Relaxed surfaces of MgSiTe3 (R-3)

Miller indices refer to the conventional cell with roughly a = 7.0 Å, c = 21.2 Å. A slab's termination, or an adsorbate's site, needn't be the most stable one. Unless it was free, the lattice is the bulk crystal's, which may come from another functional.

A (0001) slab (4 Mg, 4 Si and 12 Te atoms), relaxed in r2SCAN+rVV10:
20
Lattice="6.8302 0 0 -3.4151 5.9152 0 0 0 25.5847" pbc="T T F"
Te 2.376 0 7.133
Te -1.188 2.057 7.133
Te 2.227 3.857 7.133
Si 0 0 7.947
Mg 3.415 1.972 9.088
Mg 0 3.943 9.081
Si 0 0 10.268
Te 1.192 2.069 11.049
Te -2.219 3.848 11.049
Te 1.027 5.913 11.049
Te 2.219 0.095 14.536
Te 5.638 1.874 14.536
Te 2.388 3.946 14.536
Si 0 3.943 15.316
Mg 0 0 16.504
Mg 3.415 1.972 16.497
Si 0 3.943 17.638
Te 4.603 0.086 18.452
Te 1.188 1.886 18.452
Te 4.454 3.943 18.452
